Relaxed structures from a DFT study of the Σ3 (11-1)/(-1-15)[1-10] asymmetric tilt grain boundary in fcc Cu

They can include metastable forms and reference structures, such as a clean host or a free molecule. Learned potentials proposed many of the starting structures, and made any amorphous part.

One form of the boundary (Cu39), relaxed in r2SCAN:
39
Lattice="2.5284 0 0 1.2642 6.5689 -0.0014 0 2.1577 27.2657" pbc="T T T"
Cu 2.528 1.433 0.987
Cu 1.264 3.647 1.022
Cu 2.528 5.856 1.088
Cu 1.264 2.136 3.011
Cu 2.528 4.366 3.07
Cu 1.264 6.576 3.226
Cu 2.528 2.792 4.988
Cu 1.264 5.008 5.147
Cu 1.264 0.691 5.454
Cu 1.264 3.203 6.999
Cu 2.528 5.508 7.218
Cu 2.528 1.153 7.841
Cu 2.528 3.766 8.979
Cu 2.528 6.189 9.526
Cu 1.264 1.982 10.096
Cu 1.264 4.5 10.956
Cu 1.264 6.915 11.58
Cu 2.528 2.752 12.205
Cu 2.528 5.227 12.994
Cu 2.528 7.645 13.632
Cu 1.264 3.494 14.273
Cu 1.264 5.969 15.062
Cu 2.528 1.806 15.686
Cu 2.528 4.221 16.31
Cu 2.528 6.739 17.17
Cu 1.264 2.532 17.741
Cu 1.264 4.955 18.287
Cu 1.264 7.568 19.425
Cu 1.264 3.213 20.048
Cu 2.528 5.518 20.267
Cu 2.528 8.03 21.813
Cu 2.528 3.713 22.12
Cu 1.264 5.929 22.278
Cu 2.528 2.145 24.041
Cu 1.264 4.355 24.196
Cu 2.528 6.585 24.255
Cu 1.264 2.865 26.178
Cu 2.528 5.074 26.244
Cu 1.264 7.288 26.279

One form of the boundary (Cu39), relaxed in r2SCAN:
39
Lattice="2.5284 0 0 1.2642 6.5689 -0.0023 0 2.1764 27.2636" pbc="T T T"
Cu 1.264 1.433 0.988
Cu 2.528 3.647 1.022
Cu 1.264 5.856 1.087
Cu 2.528 2.137 3.013
Cu 1.264 4.367 3.069
Cu 2.528 6.577 3.224
Cu 1.264 2.795 4.99
Cu 2.528 5.011 5.146
Cu 2.528 0.693 5.451
Cu 2.528 3.21 7
Cu 1.264 5.514 7.217
Cu 1.264 1.159 7.839
Cu 1.264 3.773 8.979
Cu 1.264 6.196 9.524
Cu 2.528 1.989 10.095
Cu 2.528 4.508 10.956
Cu 2.528 6.922 11.579
Cu 1.264 2.76 12.203
Cu 1.264 5.234 12.993
Cu 1.264 7.652 13.63
Cu 2.528 3.502 14.271
Cu 2.528 5.976 15.061
Cu 1.264 1.813 15.685
Cu 1.264 4.228 16.309
Cu 1.264 6.747 17.17
Cu 2.528 2.54 17.74
Cu 2.528 4.963 18.286
Cu 2.528 7.577 19.425
Cu 2.528 3.222 20.047
Cu 1.264 5.526 20.265
Cu 1.264 8.042 21.814
Cu 1.264 3.725 22.118
Cu 2.528 5.941 22.275
Cu 1.264 2.159 24.041
Cu 2.528 4.369 24.195
Cu 1.264 6.599 24.252
Cu 2.528 2.879 26.177
Cu 1.264 5.089 26.243
Cu 2.528 7.302 26.276
